Relaxed structures from a DFT study of these cases:
- the reaction C-H* + RuO4 → C-(RuO4·H)* on methylated amorphous SiO2 (a model of SiOCH), with 2.8 Si-CH3 and 1.4 OH per nm²
- the reaction O-H* + RuO4 → O-RuO3(OH)* on methylated amorphous SiO2 (a model of SiOCH), with 2.8 Si-CH3 and 1.4 OH per nm²
- RuO4 adsorbed on methylated amorphous SiO2 (a model of SiOCH), with 2.8 Si-CH3 and 1.4 OH per nm²

They can include metastable forms and reference structures, such as a clean host or a free molecule. Learned potentials proposed many of the starting structures, and made any amorphous part.

A slab (C4H20O60RuSi29), relaxed in r2SCAN+rVV10 with the first 34 atoms held:
114
Lattice="12.0481 0 0 -0.1842 12.0409 0 0 0 27.5" pbc="T T F"
H 6.495 8.504 6
H 1.397 2.37 6.221
H 5.891 4.253 6.189
H 11.44 11.547 6.236
O 0.269 11.59 6.618
O 0.771 2.226 6.933
O 8.161 3.645 7.092
H 10.634 4.226 7.212
Si 6.606 3.958 7.436
Si 6.571 8.685 7.449
Si 0.771 0.764 7.654
O 7.192 10.182 7.744
H 2.94 4.14 7.884
Si 9.444 3.98 8.027
O 5.941 2.668 8.148
O 7.549 7.546 8.092
O 5.076 8.57 8.086
O 2.237 0.405 8.21
O 6.488 5.182 8.481
O 9.145 0.083 8.704
O 11.695 0.874 8.784
O 9.067 5.368 8.81
O 3.884 10.753 8.875
O 9.703 2.679 8.951
Si 7.654 6.183 8.968
Si 7.948 10.878 9
Si 3.326 0.06 9.346
Si 10.2 1.178 9.301
Si 4.285 9.267 9.312
O 8.806 9.659 9.647
O 2.968 8.441 9.835
O 6.863 11.426 10.101
O 5.329 9.28 10.562
O 2.308 11.819 10.685
Si 3.021 4.308 9.328
O 3.038 5.902 9.464
O 4.474 1.162 9.662
Si 5.367 2.513 9.672
O 4.379 3.74 9.993
O 1.792 3.631 10.144
O 7.303 6.465 10.516
Si 2.856 7.024 10.583
O 6.531 2.628 10.818
O 10.332 1.093 10.902
Si 9.198 9.481 11.214
O 1.416 6.768 11.291
O 11.716 3.287 11.531
O 10.675 10.027 11.483
O 4.132 7.043 11.596
Si 1.286 3.329 11.652
O 9.015 7.967 11.719
Si 7.094 11.473 11.715
Si 10.466 2.345 11.92
O 9.039 3.164 11.858
Si 4.968 8.412 11.924
Si 7.583 2.414 12.039
Si 7.67 7.093 11.952
Si 1.994 0.297 12.123
O 7.945 0.85 12.054
O 8.17 10.351 12.097
O 1.94 1.93 12.177
O 0.31 11.828 12.329
O 6.407 7.971 12.519
O 1.695 4.561 12.662
O 5.864 11.29 12.748
Si 1.169 6.118 12.764
Si 11.43 10.602 12.789
O 3.981 9.273 12.868
O 7.994 5.965 13.036
O 0.273 9.351 13.286
O 2.727 11.643 13.267
O 10.768 1.827 13.406
O 11.711 6.117 13.368
O 7.105 2.757 13.55
H 9.213 3.902 13.74
O 1.94 7.179 13.739
O 4.136 2.57 13.866
O 10.411 11.248 13.888
Si 3.35 10.3 13.957
Si 1.138 8.482 14.35
Si 5.963 11.264 14.415
Si 10.34 0.711 14.501
O 9.176 4.291 14.624
Si 8.503 5.782 14.575
H 7.028 9.117 14.712
H 8.262 10.371 14.718
O 8.79 0.985 14.84
O 6.242 0.742 14.945
Si 7.412 1.864 14.921
Si 11.302 6.483 14.943
O 9.713 6.82 14.944
O 2.262 9.513 14.876
O 4.518 10.756 14.949
O 1.701 2.232 15.122
C 7.256 10.129 15.051
Ru 3.275 2.833 15.282
H 6.222 5.509 15.432
O 0.069 7.852 15.385
O 3.227 4.484 15.61
C 7.108 6.069 15.735
H 6.85 7.129 15.729
H 0.056 1.206 15.771
H 11.444 4.164 15.754
O 11.191 0.917 15.857
H 0.864 5.104 16.124
C 11.82 5.134 16.08
H 7.232 10.14 16.143
O 4.047 2.042 16.547
C 7.306 2.78 16.506
H 6.468 3.475 16.535
H 8.221 3.323 16.725
H 7.362 5.798 16.761
H 11.458 5.322 17.094
H 7.14 2.037 17.289

A slab (C4H20O60RuSi29), relaxed in r2SCAN+rVV10 with the first 34 atoms held:
114
Lattice="12.0481 0 0 -0.1842 12.0409 0 0 0 27.5" pbc="T T F"
H 6.495 8.504 6
H 1.397 2.37 6.221
H 5.891 4.253 6.189
H 11.44 11.547 6.236
O 0.269 11.59 6.618
O 0.771 2.226 6.933
O 8.161 3.645 7.092
H 10.634 4.226 7.212
Si 6.606 3.958 7.436
Si 6.571 8.685 7.449
Si 0.771 0.764 7.654
O 7.192 10.182 7.744
H 2.94 4.14 7.884
Si 9.444 3.98 8.027
O 5.941 2.668 8.148
O 7.549 7.546 8.092
O 5.076 8.57 8.086
O 2.237 0.405 8.21
O 6.488 5.182 8.481
O 9.145 0.083 8.704
O 11.695 0.874 8.784
O 9.067 5.368 8.81
O 3.884 10.753 8.875
O 9.703 2.679 8.951
Si 7.654 6.183 8.968
Si 7.948 10.878 9
Si 3.326 0.06 9.346
Si 10.2 1.178 9.301
Si 4.285 9.267 9.312
O 8.806 9.659 9.647
O 2.968 8.441 9.835
O 6.863 11.426 10.101
O 5.329 9.28 10.562
O 2.308 11.819 10.685
Si 3.018 4.303 9.331
O 3.015 5.898 9.469
O 4.469 1.166 9.659
Si 5.367 2.514 9.675
O 4.386 3.749 9.987
O 1.806 3.62 10.165
O 7.295 6.447 10.515
Si 2.846 7.026 10.58
O 6.507 2.614 10.843
O 10.329 1.096 10.903
Si 9.201 9.471 11.209
O 1.398 6.799 11.285
O 11.709 3.292 11.512
O 10.69 9.992 11.462
O 4.124 7.038 11.593
Si 1.273 3.327 11.667
O 9.007 7.954 11.717
Si 7.104 11.477 11.712
O 9.018 3.179 11.757
Si 10.436 2.377 11.902
Si 7.669 7.069 11.945
Si 4.968 8.404 11.919
Si 7.596 2.435 12.043
Si 1.994 0.302 12.128
O 7.928 0.856 12.099
O 8.179 10.349 12.087
O 1.946 1.939 12.21
O 0.306 11.833 12.327
O 6.405 7.942 12.517
O 1.642 4.589 12.664
Si 1.136 6.143 12.75
O 5.866 11.248 12.725
Si 11.405 10.619 12.769
O 3.984 9.255 12.874
O 8.001 5.923 13.031
O 11.662 6.174 13.346
O 0.25 9.381 13.312
O 2.736 11.633 13.257
O 10.723 1.873 13.391
O 7.168 2.802 13.571
O 1.908 7.189 13.739
O 10.309 11.258 13.79
Si 3.367 10.303 13.953
Si 1.14 8.513 14.346
Si 5.995 11.236 14.387
Si 10.385 0.715 14.47
Si 8.384 6.007 14.605
H 7.209 9.144 14.555
H 2.928 3.268 14.663
Si 11.171 6.649 14.839
O 9.613 7.083 14.81
H 8.312 10.481 14.798
O 6.313 0.716 14.886
Si 7.439 1.879 14.923
O 2.28 9.515 14.878
O 4.549 10.742 14.938
O 8.878 1.092 14.964
C 7.309 10.124 15.017
O 9.048 4.571 15.08
H 6.442 7.348 15.266
O 0.057 7.871 15.379
H 2.733 1.704 15.478
C 2.504 2.767 15.537
H 6.151 5.626 15.455
O 11.491 0.691 15.634
O 1.082 2.885 15.557
H 0.83 3.815 15.591
C 6.894 6.414 15.6
H 12.014 1.506 15.756
O 11.412 5.433 15.93
H 7.2 10.015 16.099
H 2.949 3.176 16.449
C 7.067 2.772 16.497
H 7.281 3.835 16.506
H 5.999 2.648 16.695
Ru 9.997 4.459 16.729
H 7.108 6.5 16.665
O 10.488 2.877 16.888
H 7.599 2.293 17.322
O 9.271 5.441 17.866

A slab (C4H20O60RuSi29), relaxed in r2SCAN+rVV10 with the first 34 atoms held:
114
Lattice="12.0481 0 0 -0.1842 12.0409 0 0 0 27.5" pbc="T T F"
H 6.495 8.504 6
H 1.397 2.37 6.221
H 5.891 4.253 6.189
H 11.44 11.547 6.236
O 0.269 11.59 6.618
O 0.771 2.226 6.933
O 8.161 3.645 7.092
H 10.634 4.226 7.212
Si 6.606 3.958 7.436
Si 6.571 8.685 7.449
Si 0.771 0.764 7.654
O 7.192 10.182 7.744
H 2.94 4.14 7.884
Si 9.444 3.98 8.027
O 5.941 2.668 8.148
O 7.549 7.546 8.092
O 5.076 8.57 8.086
O 2.237 0.405 8.21
O 6.488 5.182 8.481
O 9.145 0.083 8.704
O 11.695 0.874 8.784
O 9.067 5.368 8.81
O 3.884 10.753 8.875
O 9.703 2.679 8.951
Si 7.654 6.183 8.968
Si 7.948 10.878 9
Si 3.326 0.06 9.346
Si 10.2 1.178 9.301
Si 4.285 9.267 9.312
O 8.806 9.659 9.647
O 2.968 8.441 9.835
O 6.863 11.426 10.101
O 5.329 9.28 10.562
O 2.308 11.819 10.685
Si 3.012 4.303 9.328
O 3.025 5.897 9.466
O 4.475 1.16 9.66
Si 5.363 2.514 9.668
O 4.374 3.739 9.992
O 1.785 3.619 10.138
O 7.309 6.465 10.517
Si 2.85 7.024 10.58
O 6.535 2.628 10.804
O 10.321 1.089 10.905
Si 9.201 9.486 11.215
O 1.403 6.793 11.279
O 11.725 3.258 11.549
O 10.676 10.041 11.487
O 4.131 7.037 11.589
Si 1.298 3.321 11.657
O 9.018 7.973 11.723
Si 7.089 11.471 11.714
Si 10.462 2.335 11.928
O 9.036 3.159 11.869
Si 4.966 8.406 11.921
Si 7.573 2.418 12.033
Si 7.674 7.094 11.953
Si 2.005 0.299 12.129
O 7.927 0.851 12.071
O 8.174 10.357 12.098
O 1.981 1.932 12.171
O 0.313 11.844 12.342
O 6.407 7.965 12.518
O 1.688 4.579 12.633
Si 1.152 6.123 12.742
O 5.857 11.269 12.739
Si 11.431 10.617 12.793
O 3.976 9.26 12.868
O 8.006 5.963 13.034
O 11.69 6.126 13.343
O 0.261 9.363 13.301
O 2.733 11.627 13.265
O 10.74 1.822 13.423
O 7.057 2.775 13.53
O 1.921 7.173 13.731
H 9.208 3.882 13.757
O 10.397 11.256 13.89
Si 3.346 10.284 13.961
Si 1.128 8.477 14.349
Si 5.953 11.257 14.405
Si 10.289 0.703 14.5
O 9.151 4.27 14.641
Si 8.494 5.77 14.578
H 7.058 9.133 14.707
H 8.271 10.403 14.728
O 6.201 0.743 14.914
O 8.753 1.045 14.858
Si 7.343 1.888 14.905
O 1.581 2.378 14.927
Si 11.302 6.471 14.927
O 2.266 9.487 14.878
O 9.711 6.794 14.963
O 4.524 10.722 14.951
C 7.266 10.148 15.051
H 6.216 5.478 15.422
O 0.059 7.839 15.382
H 11.514 4.134 15.648
C 7.086 6.064 15.72
H 6.809 7.12 15.678
O 11.199 0.801 15.844
C 11.853 5.099 16.026
H 0.897 5.094 16.074
H 7.231 10.154 16.143
O 2.117 0.04 16.298
Ru 2.068 1.716 16.395
H 10.925 1.431 16.516
C 7.175 2.791 16.492
H 6.253 3.371 16.524
H 8.017 3.442 16.71
O 3.612 2.282 16.758
H 7.33 5.828 16.756
H 11.479 5.23 17.044
H 7.102 2.031 17.274
O 1.014 2.202 17.62

A slab (C4H20O60RuSi29), relaxed in r2SCAN+rVV10 with the first 34 atoms held:
114
Lattice="12.0481 0 0 -0.1842 12.0409 0 0 0 27.5" pbc="T T F"
H 6.495 8.504 6
H 1.397 2.37 6.221
H 5.891 4.253 6.189
H 11.44 11.547 6.236
O 0.269 11.59 6.618
O 0.771 2.226 6.933
O 8.161 3.645 7.092
H 10.634 4.226 7.212
Si 6.606 3.958 7.436
Si 6.571 8.685 7.449
Si 0.771 0.764 7.654
O 7.192 10.182 7.744
H 2.94 4.14 7.884
Si 9.444 3.98 8.027
O 5.941 2.668 8.148
O 7.549 7.546 8.092
O 5.076 8.57 8.086
O 2.237 0.405 8.21
O 6.488 5.182 8.481
O 9.145 0.083 8.704
O 11.695 0.874 8.784
O 9.067 5.368 8.81
O 3.884 10.753 8.875
O 9.703 2.679 8.951
Si 7.654 6.183 8.968
Si 7.948 10.878 9
Si 3.326 0.06 9.346
Si 10.2 1.178 9.301
Si 4.285 9.267 9.312
O 8.806 9.659 9.647
O 2.968 8.441 9.835
O 6.863 11.426 10.101
O 5.329 9.28 10.562
O 2.308 11.819 10.685
Si 3.018 4.298 9.334
O 2.985 5.891 9.49
O 4.466 1.17 9.662
Si 5.371 2.516 9.677
O 4.393 3.756 9.985
O 1.818 3.582 10.162
O 7.292 6.446 10.514
Si 2.835 7.031 10.594
O 6.511 2.614 10.847
O 10.33 1.091 10.901
Si 9.201 9.463 11.207
O 1.394 6.814 11.316
O 10.697 9.976 11.444
O 11.712 3.284 11.509
O 4.122 7.041 11.596
Si 1.273 3.328 11.664
O 9.006 7.948 11.715
Si 7.109 11.474 11.713
O 9.028 3.172 11.768
Si 10.442 2.365 11.907
Si 7.669 7.061 11.947
Si 4.97 8.405 11.921
Si 7.601 2.431 12.048
Si 1.993 0.295 12.128
O 7.934 0.853 12.094
O 8.184 10.346 12.085
O 1.938 1.941 12.254
O 0.303 11.834 12.311
O 6.406 7.939 12.517
O 1.649 4.588 12.654
Si 11.418 10.602 12.747
O 5.872 11.251 12.729
Si 1.137 6.141 12.778
O 3.987 9.262 12.874
O 7.998 5.911 13.026
O 0.298 9.38 13.264
O 2.736 11.638 13.26
O 10.749 1.845 13.387
O 11.669 6.165 13.386
O 7.179 2.791 13.577
O 1.916 7.181 13.77
O 10.318 11.228 13.77
Si 3.373 10.308 13.957
Si 1.151 8.523 14.341
H 1.7 2.429 14.417
Si 6.004 11.237 14.391
Si 10.397 0.681 14.459
H 7.205 9.137 14.543
Si 8.403 5.992 14.598
O 9.597 7.11 14.781
H 8.315 10.463 14.809
O 6.325 0.714 14.896
O 8.891 1.058 14.943
Si 7.463 1.865 14.925
Si 11.158 6.69 14.861
O 2.286 9.524 14.882
O 4.555 10.75 14.939
C 7.308 10.112 15.017
O 9.1 4.569 15.062
O 1.232 2.668 15.226
H 6.48 7.331 15.301
H 6.154 5.609 15.427
O 0.035 7.934 15.363
H 2.339 4.419 15.469
O 11.49 0.641 15.633
C 6.912 6.376 15.602
H 0.044 1.406 15.696
C 2.074 3.507 16.012
O 11.384 5.56 16.032
H 7.191 9.99 16.096
H 2.987 2.986 16.316
H 7.201 3.846 16.446
C 7.16 2.765 16.511
Ru 10.047 4.433 16.717
H 7.123 6.423 16.671
O 10.718 2.913 16.837
H 6.165 2.487 16.863
H 1.508 3.781 16.899
H 7.866 2.426 17.273
O 9.213 5.29 17.883

A slab (C4H20O60RuSi29), relaxed in r2SCAN+rVV10 with the first 34 atoms held:
114
Lattice="12.0481 0 0 -0.1842 12.0409 0 0 0 27.5" pbc="T T F"
H 6.495 8.504 6
H 1.397 2.37 6.221
H 5.891 4.253 6.189
H 11.44 11.547 6.236
O 0.269 11.59 6.618
O 0.771 2.226 6.933
O 8.161 3.645 7.092
H 10.634 4.226 7.212
Si 6.606 3.958 7.436
Si 6.571 8.685 7.449
Si 0.771 0.764 7.654
O 7.192 10.182 7.744
H 2.94 4.14 7.884
Si 9.444 3.98 8.027
O 5.941 2.668 8.148
O 7.549 7.546 8.092
O 5.076 8.57 8.086
O 2.237 0.405 8.21
O 6.488 5.182 8.481
O 9.145 0.083 8.704
O 11.695 0.874 8.784
O 9.067 5.368 8.81
O 3.884 10.753 8.875
O 9.703 2.679 8.951
Si 7.654 6.183 8.968
Si 7.948 10.878 9
Si 3.326 0.06 9.346
Si 10.2 1.178 9.301
Si 4.285 9.267 9.312
O 8.806 9.659 9.647
O 2.968 8.441 9.835
O 6.863 11.426 10.101
O 5.329 9.28 10.562
O 2.308 11.819 10.685
Si 3.017 4.298 9.332
O 3.015 5.893 9.47
O 4.473 1.164 9.663
Si 5.368 2.514 9.67
O 4.385 3.745 9.99
O 1.805 3.599 10.155
O 7.307 6.464 10.516
Si 2.851 7.024 10.582
O 6.54 2.627 10.808
O 10.326 1.086 10.903
Si 9.201 9.482 11.213
O 1.41 6.788 11.293
O 11.728 3.258 11.545
O 10.678 10.033 11.482
O 4.136 7.035 11.586
Si 1.299 3.317 11.67
O 9.022 7.968 11.718
Si 7.092 11.468 11.715
Si 10.471 2.327 11.933
O 9.044 3.151 11.878
Si 4.974 8.401 11.92
Si 7.579 2.412 12.038
Si 7.679 7.09 11.951
Si 2.003 0.294 12.128
O 7.934 0.846 12.062
O 8.174 10.35 12.098
O 1.963 1.928 12.22
O 0.315 11.833 12.336
O 6.414 7.964 12.516
O 1.686 4.572 12.652
O 5.862 11.271 12.745
Si 1.158 6.121 12.758
Si 11.434 10.605 12.788
O 3.994 9.247 12.885
O 8.004 5.96 13.032
O 2.743 11.613 13.245
O 0.278 9.355 13.284
O 10.773 1.807 13.419
O 11.697 6.127 13.358
O 7.067 2.761 13.536
H 9.219 3.892 13.745
O 1.931 7.171 13.744
O 10.415 11.241 13.895
Si 3.351 10.28 13.957
Si 1.133 8.478 14.349
Si 5.961 11.252 14.41
Si 10.317 0.699 14.514
O 9.157 4.275 14.63
Si 8.497 5.771 14.576
O 3.778 2.301 14.731
H 7.033 9.108 14.709
H 8.259 10.368 14.726
O 8.774 1.021 14.832
O 6.235 0.731 14.933
Si 7.381 1.876 14.91
Si 11.298 6.48 14.939
O 2.263 9.5 14.881
O 9.707 6.806 14.954
O 4.511 10.756 14.954
C 7.253 10.12 15.053
H 6.213 5.499 15.413
O 0.056 7.855 15.382
C 7.094 6.061 15.725
H 6.837 7.122 15.714
O 1.954 0.55 15.84
H 11.438 4.163 15.765
H 12.037 0.587 15.948
O 11.122 0.885 15.899
H 0.88 5.078 16.072
C 11.836 5.132 16.065
H 7.222 10.129 16.145
Ru 3.092 1.761 16.165
C 7.231 2.785 16.495
H 6.351 3.427 16.512
H 8.11 3.383 16.719
H 7.339 5.791 16.752
O 2.33 3.052 16.928
H 11.518 5.333 17.09
O 4.291 1.16 17.174
H 7.106 2.034 17.278

A slab (C4H20O60RuSi29), relaxed in r2SCAN+rVV10 with the first 34 atoms held:
114
Lattice="12.0481 0 0 -0.1842 12.0409 0 0 0 27.5" pbc="T T F"
H 6.495 8.504 6
H 1.397 2.37 6.221
H 5.891 4.253 6.189
H 11.44 11.547 6.236
O 0.269 11.59 6.618
O 0.771 2.226 6.933
O 8.161 3.645 7.092
H 10.634 4.226 7.212
Si 6.606 3.958 7.436
Si 6.571 8.685 7.449
Si 0.771 0.764 7.654
O 7.192 10.182 7.744
H 2.94 4.14 7.884
Si 9.444 3.98 8.027
O 5.941 2.668 8.148
O 7.549 7.546 8.092
O 5.076 8.57 8.086
O 2.237 0.405 8.21
O 6.488 5.182 8.481
O 9.145 0.083 8.704
O 11.695 0.874 8.784
O 9.067 5.368 8.81
O 3.884 10.753 8.875
O 9.703 2.679 8.951
Si 7.654 6.183 8.968
Si 7.948 10.878 9
Si 3.326 0.06 9.346
Si 10.2 1.178 9.301
Si 4.285 9.267 9.312
O 8.806 9.659 9.647
O 2.968 8.441 9.835
O 6.863 11.426 10.101
O 5.329 9.28 10.562
O 2.308 11.819 10.685
Si 3.016 4.3 9.33
O 3.021 5.895 9.466
O 4.473 1.162 9.661
Si 5.365 2.513 9.669
O 4.382 3.743 9.991
O 1.799 3.606 10.148
O 7.306 6.462 10.516
Si 2.851 7.023 10.579
O 6.534 2.621 10.809
O 10.322 1.089 10.904
Si 9.2 9.482 11.214
O 1.405 6.788 11.28
O 11.721 3.266 11.533
O 10.676 10.031 11.489
O 4.133 7.035 11.586
Si 1.293 3.318 11.661
O 9.019 7.967 11.719
Si 7.092 11.469 11.714
Si 10.461 2.341 11.921
O 9.033 3.161 11.864
Si 4.969 8.402 11.92
Si 7.575 2.412 12.037
Si 7.675 7.09 11.952
Si 2.001 0.294 12.13
O 7.936 0.847 12.07
O 8.171 10.349 12.097
O 1.955 1.927 12.202
O 0.311 11.834 12.337
O 6.41 7.963 12.517
O 1.674 4.574 12.644
Si 1.148 6.122 12.743
O 5.861 11.275 12.742
Si 11.429 10.61 12.795
O 3.986 9.255 12.873
O 8.004 5.96 13.034
O 11.684 6.136 13.338
O 0.267 9.361 13.303
O 2.733 11.614 13.257
O 10.75 1.833 13.415
O 7.068 2.762 13.537
O 1.921 7.167 13.733
H 9.202 3.884 13.753
O 10.393 11.252 13.887
Si 3.35 10.279 13.961
Si 1.131 8.474 14.351
Si 5.963 11.252 14.406
Si 10.32 0.708 14.498
O 9.151 4.272 14.637
Si 8.492 5.771 14.578
H 7.064 9.122 14.695
H 8.276 10.394 14.725
O 6.226 0.732 14.932
O 8.784 1.047 14.865
Si 7.37 1.88 14.914
O 3.248 2.29 14.918
Si 11.297 6.478 14.923
O 2.275 9.478 14.879
O 4.526 10.731 14.95
O 9.707 6.799 14.961
C 7.271 10.134 15.045
H 6.212 5.488 15.42
O 0.059 7.841 15.384
H 11.454 4.148 15.661
C 7.087 6.065 15.722
H 6.817 7.123 15.69
O 11.278 0.792 15.801
H 0.891 5.048 16.015
C 11.848 5.1 16.012
H 7.235 10.135 16.137
O 2.286 0.035 16.162
H 11.255 1.587 16.338
Ru 2.79 1.619 16.391
C 7.19 2.792 16.495
H 6.273 3.381 16.51
H 8.033 3.44 16.716
H 7.331 5.818 16.755
O 1.513 2.514 17.038
H 11.526 5.255 17.044
H 7.102 2.041 17.283
O 4.092 1.657 17.456

A slab (C4H20O56Si29), relaxed in r2SCAN+rVV10 with the first 34 atoms held:
109
Lattice="12.0481 0 0 -0.1842 12.0409 0 0 0 27.5" pbc="T T F"
H 6.495 8.504 6
H 1.397 2.37 6.221
H 5.891 4.253 6.189
H 11.44 11.547 6.236
O 0.269 11.59 6.618
O 0.771 2.226 6.933
O 8.161 3.645 7.092
H 10.634 4.226 7.212
Si 6.606 3.958 7.436
Si 6.571 8.685 7.449
Si 0.771 0.764 7.654
O 7.192 10.182 7.744
H 2.94 4.14 7.884
Si 9.444 3.98 8.027
O 5.941 2.668 8.148
O 7.549 7.546 8.092
O 5.076 8.57 8.086
O 2.237 0.405 8.21
O 6.488 5.182 8.481
O 9.145 0.083 8.704
O 11.695 0.874 8.784
O 9.067 5.368 8.81
O 3.884 10.753 8.875
O 9.703 2.679 8.951
Si 7.654 6.183 8.968
Si 7.948 10.878 9
Si 3.326 0.06 9.346
Si 10.2 1.178 9.301
Si 4.285 9.267 9.312
O 8.806 9.659 9.647
O 2.968 8.441 9.835
O 6.863 11.426 10.101
O 5.329 9.28 10.562
O 2.308 11.819 10.685
Si 3.014 4.298 9.331
O 3.009 5.892 9.47
O 4.473 1.164 9.663
Si 5.367 2.515 9.67
O 4.382 3.745 9.99
O 1.8 3.597 10.151
O 7.307 6.466 10.516
Si 2.849 7.024 10.582
O 6.538 2.629 10.808
O 10.325 1.085 10.903
Si 9.203 9.482 11.212
O 1.408 6.794 11.294
O 10.681 10.031 11.475
O 11.729 3.255 11.55
O 4.137 7.032 11.582
Si 1.3 3.315 11.668
O 9.02 7.97 11.72
Si 7.092 11.467 11.715
Si 10.468 2.326 11.933
O 9.043 3.152 11.876
Si 4.969 8.402 11.918
Si 7.577 2.413 12.038
Si 7.675 7.093 11.952
Si 2.009 0.295 12.132
O 7.931 0.847 12.063
O 8.181 10.356 12.097
O 1.971 1.929 12.215
O 0.319 11.832 12.336
O 6.409 7.968 12.517
O 1.689 4.574 12.643
O 5.863 11.263 12.743
Si 1.16 6.121 12.756
Si 11.439 10.601 12.779
O 3.973 9.249 12.866
O 8.001 5.964 13.035
O 0.281 9.35 13.277
O 2.737 11.619 13.264
O 10.763 1.801 13.419
O 11.701 6.125 13.36
O 7.067 2.762 13.537
H 9.212 3.892 13.74
O 1.935 7.169 13.744
O 10.42 11.231 13.894
Si 3.355 10.28 13.957
Si 1.136 8.476 14.345
Si 5.964 11.248 14.41
Si 10.309 0.689 14.505
O 9.167 4.279 14.624
Si 8.5 5.773 14.576
H 7.055 9.116 14.714
H 8.276 10.38 14.719
O 8.769 1.016 14.831
O 6.22 0.73 14.924
Si 7.371 1.869 14.909
Si 11.3 6.481 14.939
O 2.258 9.506 14.88
O 4.53 10.712 14.949
O 9.71 6.809 14.954
C 7.272 10.131 15.051
H 6.228 5.471 15.434
O 0.058 7.858 15.379
C 7.1 6.055 15.729
H 6.822 7.111 15.704
H 11.426 4.17 15.779
O 11.128 0.871 15.889
H 11.945 0.385 16.007
H 0.878 5.071 16.074
C 11.835 5.136 16.072
H 7.246 10.144 16.143
C 7.23 2.774 16.496
H 6.317 3.367 16.539
H 8.085 3.412 16.698
H 7.357 5.806 16.759
H 11.519 5.349 17.095
H 7.167 2.016 17.281

A slab (C4H20O56Si29), relaxed in r2SCAN+rVV10 with the first 34 atoms held:
109
Lattice="12.0481 0 0 -0.1842 12.0409 0 0 0 27.5" pbc="T T F"
H 6.495 8.504 6
H 1.397 2.37 6.221
H 5.891 4.253 6.189
H 11.44 11.547 6.236
O 0.269 11.59 6.618
O 0.771 2.226 6.933
O 8.161 3.645 7.092
H 10.634 4.226 7.212
Si 6.606 3.958 7.436
Si 6.571 8.685 7.449
Si 0.771 0.764 7.654
O 7.192 10.182 7.744
H 2.94 4.14 7.884
Si 9.444 3.98 8.027
O 5.941 2.668 8.148
O 7.549 7.546 8.092
O 5.076 8.57 8.086
O 2.237 0.405 8.21
O 6.488 5.182 8.481
O 9.145 0.083 8.704
O 11.695 0.874 8.784
O 9.067 5.368 8.81
O 3.884 10.753 8.875
O 9.703 2.679 8.951
Si 7.654 6.183 8.968
Si 7.948 10.878 9
Si 3.326 0.06 9.346
Si 10.2 1.178 9.301
Si 4.285 9.267 9.312
O 8.806 9.659 9.647
O 2.968 8.441 9.835
O 6.863 11.426 10.101
O 5.329 9.28 10.562
O 2.308 11.819 10.685
Si 3.014 4.298 9.331
O 3.013 5.892 9.468
O 4.473 1.163 9.661
Si 5.366 2.514 9.669
O 4.383 3.744 9.991
O 1.8 3.599 10.151
O 7.307 6.463 10.516
Si 2.851 7.023 10.58
O 6.537 2.624 10.807
O 10.322 1.086 10.904
Si 9.204 9.481 11.212
O 1.408 6.792 11.287
O 11.727 3.258 11.545
O 10.683 10.026 11.478
O 4.137 7.032 11.582
Si 1.299 3.314 11.668
O 9.019 7.968 11.72
Si 7.093 11.466 11.714
Si 10.465 2.332 11.928
O 9.039 3.156 11.869
Si 4.968 8.402 11.919
Si 7.577 2.413 12.035
Si 7.674 7.091 11.952
Si 2.006 0.293 12.134
O 7.93 0.846 12.071
O 8.179 10.353 12.095
O 1.967 1.928 12.214
O 0.314 11.833 12.333
O 6.409 7.964 12.518
O 1.682 4.575 12.644
O 5.862 11.26 12.74
Si 1.155 6.124 12.75
Si 11.435 10.605 12.784
O 3.975 9.247 12.869
O 8.002 5.961 13.034
O 11.692 6.129 13.349
O 0.27 9.355 13.292
O 2.738 11.614 13.259
O 10.751 1.818 13.419
O 7.068 2.766 13.534
O 1.926 7.17 13.743
H 9.21 3.883 13.755
O 10.393 11.239 13.873
Si 3.352 10.278 13.959
Si 1.132 8.479 14.352
Si 5.963 11.243 14.406
Si 10.311 0.688 14.494
O 9.157 4.275 14.638
Si 8.495 5.772 14.576
H 7.064 9.117 14.709
H 8.279 10.385 14.719
O 6.222 0.727 14.918
O 8.776 1.036 14.856
Si 7.365 1.872 14.904
Si 11.299 6.482 14.929
O 2.265 9.496 14.883
O 4.532 10.71 14.948
O 9.708 6.803 14.958
C 7.276 10.132 15.048
H 6.219 5.481 15.428
O 0.059 7.847 15.385
H 11.46 4.156 15.676
C 7.094 6.061 15.726
H 6.822 7.118 15.698
O 11.245 0.754 15.815
C 11.836 5.113 16.037
H 0.88 5.074 16.074
H 7.247 10.143 16.14
H 11.124 1.494 16.411
C 7.194 2.779 16.489
H 6.272 3.36 16.515
H 8.033 3.435 16.701
H 7.346 5.812 16.757
H 11.476 5.272 17.056
H 7.125 2.025 17.277
